Relaxed surfaces of Pd3Au3Zn2Al4 (P-3m1)

Miller indices refer to the conventional cell with roughly a = 4.4 Å, c = 10.8 Å. A slab's termination, or an adsorbate's site, needn't be the most stable one. Unless it was free, the lattice is the bulk crystal's, which may come from another functional.

A (11-20) slab (20 Al, 15 Au, 15 Pd and 10 Zn atoms), relaxed in r2SCAN:
60
Lattice="7.6024 0 0 0 10.7415 0 0 0 23.0584" pbc="T T F"
Zn 2.551 0.859 7.11
Au 5.098 1.838 7.122
Al 7.599 2.659 7.12
Al 5.07 4.468 7.083
Au 0 5.371 7.094
Al 2.533 6.274 7.083
Al 0.003 8.082 7.12
Au 2.505 8.903 7.122
Zn 5.052 9.883 7.11
Pd 0 0 7.255
Pd 2.517 3.628 7.257
Pd 5.086 7.114 7.257
Zn 6.32 0.892 9.325
Au 1.262 1.84 9.348
Al 3.817 2.645 9.26
Al 1.251 4.479 9.278
Al 6.352 6.263 9.278
Al 3.785 8.096 9.26
Au 6.34 8.901 9.348
Zn 1.282 9.85 9.325
Pd 3.801 0 9.431
Au 3.801 5.371 9.353
Pd 6.338 3.658 9.466
Pd 1.265 7.083 9.466
Pd 0 0 11.529
Zn 2.498 0.878 11.529
Au 5.026 1.837 11.529
Al 0 2.628 11.529
Pd 2.532 3.62 11.529
Al 5.038 4.489 11.529
Au 0 5.371 11.529
Al 2.564 6.252 11.529
Pd 5.07 7.122 11.529
Al 0 8.113 11.529
Au 2.576 8.904 11.529
Zn 5.105 9.864 11.529
Pd 3.801 0 13.628
Pd 6.338 3.658 13.592
Pd 1.265 7.083 13.592
Zn 6.32 0.892 13.733
Au 1.262 1.84 13.71
Au 3.801 5.371 13.706
Au 6.34 8.901 13.71
Zn 1.282 9.85 13.733
Al 3.817 2.645 13.799
Al 1.251 4.479 13.78
Al 6.352 6.263 13.78
Al 3.785 8.096 13.799
Pd 0 0 15.804
Pd 2.517 3.628 15.802
Pd 5.086 7.114 15.802
Zn 2.551 0.859 15.949
Au 5.098 1.838 15.937
Al 7.599 2.659 15.938
Al 0.003 8.082 15.938
Au 2.505 8.903 15.937
Zn 5.052 9.883 15.949
Al 5.07 4.468 15.975
Au 0 5.371 15.965
Al 2.533 6.274 15.975

A (01-14) slab (20 Al, 15 Au, 15 Pd and 10 Zn atoms), relaxed in r2SCAN:
60
Lattice="4.3892 0 0 0 18.6162 0 0 0 23.2265" pbc="T T F"
Zn 2.195 17.008 7.143
Zn 2.195 1.615 7.231
Au 0 3.259 7.175
Al 2.195 4.71 7.188
Al 2.195 7.797 7.181
Au 0 9.311 7.195
Al 2.195 10.832 7.22
Al 2.195 13.911 7.192
Au 0 15.406 7.227
Pd 0 6.299 7.307
Pd 0 12.361 7.358
Pd 0 18.553 7.373
Zn 0 1.639 9.287
Al 0 17.006 9.312
Zn 0 4.696 9.42
Au 2.195 6.275 9.39
Al 0 7.789 9.414
Al 0 10.819 9.413
Al 0 13.92 9.411
Au 2.195 18.58 9.397
Pd 2.195 3.182 9.489
Au 2.195 12.373 9.515
Pd 2.195 9.36 9.567
Pd 2.195 15.386 9.578
Al 2.195 1.569 11.496
Al 2.195 17.108 11.539
Pd 0 18.605 11.521
Au 0 3.077 11.586
Zn 2.195 4.72 11.579
Pd 0 6.209 11.613
Zn 2.195 7.699 11.648
Au 0 9.341 11.64
Au 0 15.517 11.613
Al 2.195 10.849 11.731
Pd 0 12.43 11.706
Al 2.195 13.927 11.687
Pd 2.195 15.649 13.649
Au 2.195 0.046 13.711
Pd 2.195 3.058 13.659
Pd 2.195 9.237 13.738
Al 0 1.599 13.814
Al 0 4.629 13.812
Au 2.195 6.143 13.836
Zn 0 7.722 13.807
Au 2.195 12.455 13.829
Al 0 17.114 13.815
Zn 0 10.779 13.939
Al 0 14.028 13.914
Pd 0 0.057 15.868
Pd 0 6.119 15.92
Pd 0 12.482 15.853
Al 2.195 1.587 16.007
Au 0 3.107 16.031
Al 2.195 4.621 16.046
Al 2.195 7.708 16.039
Zn 2.195 10.803 15.996
Au 0 15.628 15.999
Al 2.195 17.123 16.034
Au 0 9.159 16.052
Zn 2.195 14.027 16.083

A (01-13) slab (32 Al, 24 Au, 24 Pd and 16 Zn atoms), relaxed in r2SCAN with the first 38 atoms held:
96
Lattice="8.7784 0 0 -2.1946 15.6659 0 0 0 24.7053" pbc="T T F"
Al 0 7.343 10.432
Al 4.389 7.343 10.432
Pd 2.195 8.984 10.538
Pd 6.584 8.984 10.538
Al 0 10.417 10.865
Al 4.389 10.417 10.865
Au 2.195 11.983 11.049
Au 6.584 11.983 11.049
Al 0 13.55 11.234
Al 4.389 13.55 11.234
Pd 2.195 14.983 11.561
Pd 6.584 14.983 11.561
Al 2.195 0.958 11.667
Al 6.584 0.958 11.667
Au 0 2.45 11.931
Au 4.389 2.45 11.931
Zn 2.195 3.999 12.134
Zn 6.584 3.999 12.134
Pd 0 5.534 12.353
Pd 4.389 5.534 12.353
Zn 2.195 7.069 12.571
Zn 6.584 7.069 12.571
Au 0 8.618 12.774
Au 4.389 8.618 12.774
Al 2.195 10.11 13.039
Al 6.584 10.11 13.039
Pd 0 11.751 13.144
Pd 4.389 11.751 13.144
Al 2.195 13.184 13.471
Al 6.584 13.184 13.471
Au 0 14.75 13.656
Au 4.389 14.75 13.656
Al 0 0.651 13.84
Al 4.389 0.651 13.84
Pd 2.195 2.084 14.167
Pd 6.584 2.084 14.167
Al 0 3.725 14.273
Al 4.389 3.725 14.273
Pd -0.009 0.272 7.494
Zn 2.124 1.715 7.545
Zn 6.635 1.711 7.544
Au -0.011 3.313 7.522
Au 4.38 3.29 7.664
Al 2.196 4.721 7.756
Al 6.567 4.716 7.756
Pd -0.004 6.217 8.112
Pd 4.386 6.251 8.12
Al 2.19 7.687 8.169
Al 6.582 7.69 8.165
Au -0.001 9.201 8.446
Au 4.386 9.21 8.448
Al 2.19 10.758 8.559
Al 6.582 10.753 8.561
Al 6.579 13.77 8.879
Pd -0.009 12.161 8.981
Pd 4.392 12.158 8.974
Al 2.192 13.74 9.016
Zn 4.388 1.116 9.203
Au 0.04 15.202 9.192
Au 4.342 15.201 9.202
Zn 0.001 1.298 9.651
Pd 2.28 2.777 9.884
Pd 6.501 2.78 9.883
Zn 0.002 4.277 9.969
Zn 4.39 4.368 10.034
Au 2.177 5.866 10.184
Au 6.602 5.867 10.183
Au 2.212 5.202 14.521
Au 6.566 5.2 14.523
Zn -0.001 6.7 14.671
Zn 4.387 6.791 14.737
Pd 2.11 8.291 14.821
Pd 6.666 8.288 14.822
Zn 4.388 9.77 15.055
Zn 0.002 9.952 15.502
Au 2.154 11.532 15.513
Au 6.631 11.533 15.504
Al 0.003 12.994 15.69
Pd 2.203 14.573 15.724
Pd 6.581 14.576 15.731
Al 4.394 12.964 15.826
Al 2.199 0.31 16.146
Al 6.585 0.315 16.144
Au 0.004 1.858 16.257
Au 4.39 1.867 16.259
Al 2.199 3.38 16.536
Al 6.586 3.378 16.54
Pd 0.003 4.817 16.585
Pd 4.394 4.851 16.593
Al 2.194 6.347 16.95
Al 6.6 6.352 16.949
Au 0.009 7.778 17.041
Au 4.4 7.755 17.183
Zn 2.265 9.353 17.16
Zn 6.533 9.357 17.161
Pd 4.398 10.795 17.211

A (0001) slab (8 Al, 6 Au, 6 Pd and 4 Zn atoms), relaxed in r2SCAN:
24
Lattice="4.3892 0 0 0 7.6024 0 0 0 25.0215" pbc="T T F"
Pd 0 0.055 7.612
Zn 2.195 6.367 7.967
Zn 0 2.563 8.104
Au 0 5.061 8.874
Au 2.195 1.328 8.951
Al 2.195 3.847 9.524
Al 0 7.568 9.994
Pd 2.195 6.312 10.744
Pd 0 2.47 10.8
Al 2.195 1.2 11.603
Al 0 5.101 11.577
Au 2.195 3.791 12.25
Au 0 0.01 12.772
Al 0 2.601 13.418
Al 2.195 6.302 13.444
Pd 2.195 1.332 14.221
Pd 0 5.091 14.277
Al 2.195 3.836 15.027
Al 0 7.557 15.498
Au 0 2.473 16.071
Au 2.195 6.343 16.148
Zn 2.195 1.238 16.917
Zn 0 5.036 17.055
Pd 2.195 3.746 17.409
